Relaxed structures: P63/mmc LiO(11-20) on P-43m Cu3VSe4(110)

1 cell of LiO(11-20) on 1 of Cu3VSe4(110), with [1-100] along [001]; the film is strained by +3.7% and +3.3% in the plane and −1.1% along its normal. The learned potential PET-MAD placed the film on the substrate, for up to three pairs of terminations. DFT then relaxed up to 6 Å on each side of the interface, with the rest of the substrate held and the rest of the film rigid, and the same atoms of each slab alone.

The interface (18 Cu, 44 Li, 44 O, 24 Se and 6 V atoms), relaxed in r2SCAN+rVV10:
136
Lattice="5.5464 0 0 0 7.8438 0 0 0 53.76" pbc="T T F"
Se 4.11 0.018 6.681
Cu 3.091 2.006 7.142
Se 1.463 5.954 8.539
Cu 5.542 0.001 8.589
V 2.76 7.822 8.617
Se 1.378 1.976 8.665
Se 4.127 7.818 10.525
Cu 2.793 1.952 10.585
Se 4.128 3.928 10.62
Cu 2.732 5.874 10.554
Se 1.415 2.002 12.536
Cu 0 3.922 12.536
V 2.773 3.922 12.536
Se 1.415 5.842 12.536
Se 4.131 0 14.537
Cu 2.773 1.961 14.497
Se 4.131 3.922 14.456
Cu 2.773 5.883 14.497
Cu 0 0 16.458
V 2.773 0 16.458
Se 1.415 1.92 16.458
Se 1.415 5.923 16.458
Se 4.131 0 18.378
Cu 2.773 1.961 18.419
Cu 2.773 5.883 18.419
Se 4.131 3.922 18.459
Se 1.415 2.002 20.379
Cu 0 3.922 20.379
V 2.773 3.922 20.379
Se 1.415 5.842 20.379
Cu 2.773 1.961 22.34
Se 4.131 3.922 22.3
Cu 2.773 5.883 22.34
Se 4.131 0 22.381
Cu 0 0 24.302
V 2.773 0 24.302
Se 1.415 1.92 24.302
Se 1.415 5.923 24.302
Se 4.144 0.013 26.213
Cu 2.795 1.975 26.229
Se 4.156 3.945 26.204
Cu 2.792 5.903 26.26
Cu 0.102 3.923 28.057
Se 1.519 2.028 28.219
V 2.828 3.901 28.151
Se 1.509 5.876 28.29
Se 4.255 3.738 29.963
Cu 2.925 5.677 30.121
O 3.205 0.283 31.814
O 3.221 6.583 31.774
Li 1.482 7.445 31.799
Li 4.885 1.584 31.913
Li 2.737 3.345 31.883
O 1.04 2.656 31.993
O 1.093 4.177 32.004
Li 5 5.258 32.013
O 0.355 0.28 33.246
O 0.377 6.59 33.236
O 3.895 2.655 33.338
Li 2.118 5.327 33.334
Li 4.059 7.365 33.334
Li 2.096 1.49 33.351
O 3.917 4.185 33.359
Li 0.204 3.402 33.479
O 3.062 0.263 34.884
Li 4.873 1.455 34.934
Li 3.018 3.416 34.913
Li 4.876 5.365 34.947
O 3.068 6.57 34.865
Li 1.225 7.336 34.861
O 1.207 2.647 34.951
O 1.21 4.187 34.952
O 0.243 0.256 36.427
Li 2.122 1.454 36.428
O 4.001 2.649 36.428
Li 0.283 3.413 36.428
O 4.003 4.178 36.429
Li 2.127 5.373 36.428
O 0.246 6.571 36.43
Li 3.963 7.335 36.428
O 3.017 0.256 37.961
Li 4.895 1.454 37.962
O 1.228 2.649 37.962
Li 3.057 3.413 37.962
O 1.23 4.178 37.963
Li 4.9 5.373 37.962
O 3.02 6.571 37.964
Li 1.19 7.335 37.962
O 0.243 0.256 39.494
Li 2.122 1.454 39.495
O 4.001 2.649 39.495
Li 0.283 3.413 39.496
O 4.003 4.178 39.496
Li 2.127 5.373 39.495
O 0.246 6.571 39.498
Li 3.963 7.335 39.496
O 3.017 0.256 41.028
Li 4.895 1.454 41.029
O 1.228 2.649 41.029
Li 3.057 3.413 41.03
O 1.23 4.178 41.03
Li 4.9 5.373 41.029
O 3.02 6.571 41.031
Li 1.19 7.335 41.03
O 0.243 0.256 42.562
Li 2.122 1.454 42.563
O 4.001 2.649 42.563
Li 0.283 3.413 42.563
O 4.003 4.178 42.564
Li 2.127 5.373 42.563
O 0.246 6.571 42.565
Li 3.963 7.335 42.563
Li 4.889 1.455 44.006
Li 4.899 5.376 44.007
O 3.064 0.261 44.07
O 1.183 2.641 44.068
Li 3.005 3.413 44.1
O 1.187 4.182 44.07
O 3.068 6.564 44.071
Li 1.242 7.335 44.099
Li 0.168 3.414 45.562
Li 4.083 7.335 45.564
O 0.4 0.253 45.702
Li 2.116 1.458 45.653
O 3.85 2.647 45.701
O 3.853 4.174 45.702
Li 2.127 5.373 45.656
O 0.405 6.567 45.704
Li 4.896 1.451 46.942
Li 4.9 5.372 46.941
O 3.291 0.254 47.087
O 0.965 2.644 47.075
Li 2.642 3.41 47.126
O 0.968 4.175 47.083
O 3.293 6.568 47.081
Li 1.614 7.333 47.124

The strained slab of P63/mmc LiO(11-20) alone (44 Li and 44 O atoms), relaxed in r2SCAN+rVV10:
88
Lattice="5.5464 0 0 0 7.8438 0 0 0 28.8" pbc="T T F"
Li 2.671 3.428 6.744
Li 1.614 7.352 6.745
O 3.29 0.276 6.814
O 0.995 2.66 6.815
O 0.996 4.197 6.815
O 3.29 6.582 6.813
Li 4.914 1.467 6.941
Li 4.916 5.391 6.94
O 0.416 0.273 8.185
Li 2.138 1.471 8.197
O 3.866 2.663 8.185
O 3.868 4.195 8.186
Li 2.143 5.39 8.194
O 0.417 6.585 8.185
Li 0.192 3.43 8.32
Li 4.09 7.351 8.32
O 3.084 0.276 9.831
O 1.196 2.659 9.832
Li 3.016 3.429 9.781
O 1.197 4.197 9.833
O 3.085 6.581 9.831
Li 1.265 7.35 9.782
Li 4.911 1.467 9.852
Li 4.914 5.39 9.852
O 0.259 0.271 11.332
Li 2.138 1.469 11.333
O 4.017 2.663 11.333
Li 0.3 3.428 11.333
O 4.019 4.193 11.334
Li 2.143 5.388 11.333
O 0.263 6.585 11.335
Li 3.979 7.35 11.333
O 3.033 0.271 12.865
Li 4.911 1.469 12.867
O 1.244 2.663 12.867
Li 3.073 3.428 12.867
O 1.246 4.193 12.867
Li 4.916 5.388 12.866
O 3.036 6.585 12.869
Li 1.206 7.35 12.867
O 0.259 0.271 14.399
Li 2.138 1.469 14.4
O 4.017 2.663 14.4
Li 0.3 3.428 14.401
O 4.019 4.193 14.401
Li 2.143 5.388 14.4
O 0.262 6.585 14.402
Li 3.979 7.35 14.401
O 3.033 0.271 15.933
Li 4.911 1.469 15.934
O 1.244 2.663 15.934
Li 3.073 3.428 15.934
O 1.246 4.193 15.935
Li 4.916 5.388 15.934
O 3.036 6.585 15.936
Li 1.206 7.35 15.934
O 0.259 0.271 17.466
Li 2.138 1.469 17.468
O 4.017 2.663 17.468
Li 0.299 3.428 17.468
O 4.019 4.193 17.468
Li 2.143 5.388 17.468
O 0.262 6.585 17.47
Li 3.979 7.35 17.468
Li 4.905 1.47 18.911
Li 4.915 5.391 18.911
O 3.081 0.276 18.975
O 1.2 2.655 18.973
Li 3.021 3.428 19.005
O 1.203 4.197 18.975
O 3.084 6.579 18.976
Li 1.258 7.35 19.003
Li 0.185 3.429 20.466
Li 4.099 7.35 20.469
O 0.416 0.268 20.607
Li 2.133 1.473 20.558
O 3.866 2.662 20.606
O 3.87 4.189 20.607
Li 2.143 5.388 20.56
O 0.421 6.582 20.609
Li 4.912 1.466 21.847
Li 4.916 5.387 21.846
O 3.307 0.269 21.991
O 0.981 2.659 21.98
Li 2.658 3.425 22.03
O 0.984 4.19 21.988
O 3.309 6.583 21.986
Li 1.63 7.348 22.029
